Relaxed structures from a DFT study of gaseous Ga(O2CH); name: (formato)gallium

They can include metastable forms and fragments. An ion may have rearranged or come apart. Learned potentials proposed many of the starting structures.

The neutral form of Ga(O2CH) (1 C, 1 Ga, 1 H and 2 O atoms, singlet), relaxed in ωB97X-D3(BJ):
5
pbc="F F F"
Ga 0.376 -1.081 1.581
O 0.364 0.843 0.61
C -0.101 0.29 -0.424
O -0.326 -0.951 -0.452
H -0.312 0.899 -1.316

The cation of Ga(O2CH) (1 C, 1 Ga, 1 H and 2 O atoms, charge +1, doublet), relaxed in ωB97X-D3(BJ):
5
pbc="F F F"
Ga 0.717 1.608 -0.306
O 0.368 -0.187 -1.022
C -0.201 -0.451 0.086
O -0.246 0.466 0.967
H -0.638 -1.437 0.275

The anion of Ga(O2CH) (1 C, 1 Ga, 1 H and 2 O atoms, charge -1, doublet), relaxed in ωB97X-D3(BJ):
5
pbc="F F F"
Ga 1.201 0.625 -1.878
O -1.192 -0.235 1.335
C -0.308 -0.17 0.495
O -0.298 0.591 -0.55
H 0.597 -0.811 0.599
